Relaxed structures: Cmce Ba5Sb4(100) on Fm-3m NaCl(100)

1 cell of Ba5Sb4(100) on 5 of NaCl(100), with [001] along [01-3]; the film is strained by −3.2% and −3.6% in the plane and +2.3% along its normal. The learned potential PET-MAD placed the film on the substrate, for up to three pairs of terminations. DFT then relaxed up to 6 Å on each side of the interface, with the rest of the substrate held and the rest of the film rigid, and the same atoms of each slab alone.

The interface (30 Ba, 35 Cl, 35 Na and 24 Sb atoms), relaxed in r2SCAN+rVV10:
124
Lattice="3.9255 7.8509 0 -7.8509 3.9255 0 0 0 60.48" pbc="T T F"
Cl -1.96 1.96 7.724
Cl -5.885 5.886 7.724
Cl -1.96 5.886 7.724
Cl 1.966 5.886 7.724
Cl -1.96 9.811 7.724
Na -7.848 3.925 7.83
Na -3.922 3.925 7.83
Na 0.003 3.924 7.83
Na -3.922 7.85 7.83
Na 0.003 7.85 7.83
Na -1.952 1.968 10.538
Na -5.877 5.893 10.538
Na -1.952 5.893 10.538
Na 1.974 5.893 10.538
Na -1.952 9.819 10.538
Cl -7.848 3.925 10.569
Cl -3.923 3.925 10.569
Cl 0.002 3.925 10.569
Cl -3.923 7.85 10.569
Cl 0.003 7.85 10.569
Na 0 0 13.336
Cl -1.963 1.963 13.336
Na -3.926 3.925 13.336
Na 0 3.925 13.336
Cl -5.888 5.888 13.336
Cl -1.963 5.888 13.336
Cl 1.963 5.888 13.336
Na -3.925 7.851 13.336
Na 0 7.851 13.336
Cl -1.963 9.814 13.336
Cl 0 0 16.112
Na -1.963 1.963 16.112
Cl -3.926 3.925 16.112
Cl 0 3.925 16.112
Na -5.888 5.888 16.112
Na -1.963 5.888 16.112
Na 1.963 5.888 16.112
Cl -3.925 7.851 16.112
Cl 0 7.851 16.112
Na -1.963 9.814 16.112
Na 0 0 18.887
Cl -1.963 1.963 18.887
Na -3.926 3.925 18.887
Na 0 3.925 18.887
Cl -5.888 5.888 18.887
Cl -1.963 5.888 18.887
Cl 1.963 5.888 18.887
Na -3.925 7.851 18.887
Na 0 7.851 18.887
Cl -1.963 9.814 18.887
Na -5.905 5.913 21.604
Na 1.946 5.896 21.553
Cl -0.018 7.902 21.592
Na -1.97 1.958 21.718
Cl -0.04 3.879 21.662
Na -1.971 5.908 21.665
Cl -3.951 7.855 21.693
Cl -7.805 3.937 21.765
Cl -3.969 3.963 21.792
Na -1.971 9.824 21.774
Cl 1.799 5.744 24.113
Cl -2.028 6.132 24.338
Na 0.078 7.828 24.332
Cl -1.934 1.873 24.469
Na -0.225 4.031 24.594
Na -3.737 3.958 24.729
Na -3.953 8.088 24.686
Na 3.742 7.633 24.756
Cl -1.818 9.879 24.783
Cl -6.532 6.024 25.953
Sb 2.814 6.277 27.576
Sb -2.978 4.365 27.682
Ba -0.998 1.727 28.158
Ba -1.74 10.27 28.213
Ba -4.946 6.951 28.501
Ba -0.37 6.174 28.632
Sb -6.524 4.958 31.025
Sb 0.261 8.731 31.026
Sb 0.44 3.737 31.091
Ba -3.052 4.306 31.132
Ba 2.871 6.351 31.115
Sb -2.445 7.838 31.057
Ba -1.101 1.752 33.731
Ba -0.406 6.311 33.733
Ba -4.992 6.952 33.732
Ba -1.76 10.248 33.732
Sb -3.046 4.355 34.712
Sb 2.845 6.315 34.711
Sb 0.879 2.389 36.53
Sb -1.082 8.276 36.536
Ba -5.024 3.714 37.513
Ba -1.066 4.986 37.514
Ba -4.334 8.272 37.513
Ba 2.168 8.284 37.514
Ba 0.88 2.388 40.178
Sb -2.59 2.998 40.177
Sb -3.502 5.706 40.177
Sb 1.486 5.857 40.179
Ba -1.083 8.277 40.177
Sb -3.654 10.698 40.178
Ba -5.026 3.714 42.841
Ba -1.067 4.989 42.842
Ba -4.331 8.274 42.843
Ba 2.166 8.285 42.842
Sb 0.88 2.392 43.822
Sb -1.08 8.278 43.821
Sb -3.047 4.351 45.64
Sb 2.844 6.314 45.646
Ba -1.099 1.751 46.623
Ba -0.408 6.309 46.623
Ba -4.992 6.949 46.624
Ba -1.757 10.247 46.624
Ba -3.044 4.35 49.224
Ba 2.842 6.314 49.223
Sb 0.434 3.744 49.306
Sb -6.519 4.96 49.307
Sb -2.437 7.828 49.307
Sb 0.271 8.729 49.305
Ba -1.22 1.688 51.876
Ba -0.382 6.179 51.876
Ba -4.871 7.017 51.886
Ba -1.786 10.383 51.882
Sb -3.041 4.354 52.812
Sb 2.842 6.317 52.818

The strained slab of Cmce Ba5Sb4(100) alone (30 Ba and 24 Sb atoms), relaxed in r2SCAN+rVV10:
54
Lattice="3.9255 7.8509 0 -7.8509 3.9255 0 0 0 38.4" pbc="T T F"
Sb -3.085 4.379 6.593
Sb 2.804 6.343 6.593
Ba -1.23 1.726 7.455
Ba -0.43 6.233 7.456
Ba -4.938 7.032 7.453
Ba -1.812 10.375 7.454
Sb 0.392 3.766 10.076
Ba -3.083 4.379 10.127
Sb -6.559 4.991 10.075
Ba 2.805 6.341 10.128
Sb -2.471 7.854 10.076
Sb 0.23 8.754 10.076
Ba -1.139 1.777 12.754
Ba -0.444 6.336 12.756
Ba -5.03 6.977 12.755
Ba -1.798 10.273 12.755
Sb -3.084 4.38 13.735
Sb 2.807 6.34 13.734
Sb 0.841 2.414 15.553
Sb -1.12 8.302 15.559
Ba -5.062 3.739 16.536
Ba -1.104 5.011 16.537
Ba -4.372 8.297 16.536
Ba 2.13 8.309 16.537
Ba 0.842 2.413 19.201
Sb -2.628 3.023 19.2
Sb -3.54 5.731 19.2
Sb 1.448 5.882 19.202
Ba -1.121 8.302 19.2
Sb -3.692 10.723 19.201
Ba -5.065 3.739 21.864
Ba -1.105 5.014 21.865
Ba -4.369 8.299 21.866
Ba 2.128 8.31 21.865
Sb 0.842 2.417 22.845
Sb -1.118 8.303 22.844
Sb -3.085 4.376 24.663
Sb 2.806 6.339 24.669
Ba -1.137 1.776 25.646
Ba -0.446 6.334 25.646
Ba -5.03 6.973 25.647
Ba -1.796 10.272 25.647
Ba -3.082 4.375 28.247
Ba 2.804 6.339 28.246
Sb 0.396 3.769 28.329
Sb -6.557 4.985 28.33
Sb -2.475 7.853 28.33
Sb 0.233 8.754 28.328
Ba -1.258 1.713 30.899
Ba -0.42 6.204 30.899
Ba -4.909 7.042 30.909
Ba -1.825 10.408 30.905
Sb -3.079 4.379 31.835
Sb 2.804 6.342 31.841
